Relaxed crystal structures

BaCa(O2)2 (P4/mbm), relaxed in r2SCAN:
{"group": "P4/mbm", "cell": {"a": 5.537, "c": 5.892}, "sites": [["Ca", "2a", 0, 0, 0], ["Ba", "2c", 0, 0.5, 0.5], ["O", "4g", 0.0946, 0.5946, 0], ["O", "4e", 0, 0, 0.377]]}

Ca3Au2O4 (C2/m), relaxed in r2SCAN:
{"group": "C2/m", "cell": {"a": 11.969, "b": 3.509, "c": 9.1, "beta": 133.96}, "sites": [["Ca", "2a", 0, 0, 0], ["Ca", "4i", 0.3902, 0, 0.2125], ["Au", "4i", 0.8192, 0, 0.4145], ["O", "4i", 0.6907, 0, 0.1052], ["O", "4i", 0.0371, 0, 0.2805]]}

Ca8Cu2O9 (C2/m), relaxed in r2SCAN:
{"group": "C2/m", "cell": {"a": 11.312, "b": 3.411, "c": 13.62, "beta": 98.64}, "sites": [["Ca", "4i", 0.6464, 0, 0.0541], ["Ca", "4i", 0.938, 0, 0.1591], ["Ca", "4i", 0.2306, 0, 0.2695], ["Ca", "4i", 0.5281, 0, 0.3716], ["Cu", "4i", 0.8437, 0, 0.4519], ["O", "2a", 0, 0, 0], ["O", "4i", 0.2924, 0, 0.107], ["O", "4i", 0.5826, 0, 0.2124], ["O", "4i", 0.8752, 0, 0.3195], ["O", "4i", 0.1574, 0, 0.4138]]}

CaCd(O2)2 (P21/c), relaxed in r2SCAN:
{"group": "P2_1/c", "cell": {"a": 5.352, "b": 5.341, "c": 5.394, "beta": 90.08}, "sites": [["Cd", "2a", 0, 0, 0], ["Ca", "2d", 0.5, 0, 0.5], ["O", "4e", 0.4147, 0.4253, 0.4195], ["O", "4e", 0.0755, 0.5829, 0.9177]]}

BaCa2(O2)3 (C2/c), relaxed in r2SCAN:
{"group": "C2/c", "cell": {"a": 21.188, "b": 3.735, "c": 7.312, "beta": 119.75}, "sites": [["Ba", "4e", 0, 0.5026, 0.25], ["Ca", "8f", 0.1719, 0.119, 0.2522], ["O", "8f", 0.0404, -0.0018, 0.0584], ["O", "8f", 0.2012, 0.6204, 0.0929], ["O", "8f", 0.146, 0.39, 0.9193]]}

BaCa(O2)2 (P21/c), relaxed in r2SCAN:
{"group": "P2_1/c", "cell": {"a": 12.586, "b": 3.761, "c": 7.407, "beta": 91.19}, "sites": [["Ba", "4e", 0.1378, 0.7522, 0.8801], ["Ca", "4e", 0.3869, 0.3715, 0.1328], ["O", "4e", 0.0817, 0.2524, 0.1282], ["O", "4e", 0.1998, 0.2513, 0.1317], ["O", "4e", 0.428, 0.8743, 0.3342], ["O", "4e", 0.3491, 0.6425, 0.427]]}

SrCa(O2)2 (P21/c), relaxed in HSEsol:
{"group": "P2_1/c", "cell": {"a": 12.193, "b": 3.605, "c": 7.112, "beta": 91.11}, "sites": [["Sr", "4e", 0.1313, 0.7954, 0.8811], ["Ca", "4e", 0.3813, 0.3581, 0.1312], ["O", "4e", 0.0767, 0.3011, 0.1097], ["O", "4e", 0.1894, 0.1971, 0.155], ["O", "4e", 0.4257, 0.8613, 0.3375], ["O", "4e", 0.3379, 0.6522, 0.4234]]}

BaCa(O2)2 (Pca21), relaxed in r2SCAN:
{"group": "Pca2_1", "cell": {"a": 5.404, "b": 12.314, "c": 5.38}, "sites": [["Ca", "4a", -0.0057, 0.1103, 0.5], ["Ba", "4a", 0.5045, 0.36, 0.5338], ["O", "4a", 0.5683, 0.1434, 0.568], ["O", "4a", 0.4094, 0.0706, 0.4134], ["O", "4a", 0.0113, 0.2982, 0.5375], ["O", "4a", 0.0074, 0.4185, 0.5343]]}

Ca2ZnO3 (Immm), relaxed in r2SCAN:
{"group": "Immm", "cell": {"a": 12.563, "b": 3.791, "c": 3.233}, "sites": [["Zn", "2a", 0, 0, 0], ["Ca", "4e", 0.3462, 0, 0], ["O", "4e", 0.1638, 0, 0], ["O", "2d", 0, 0.5, 0]]}
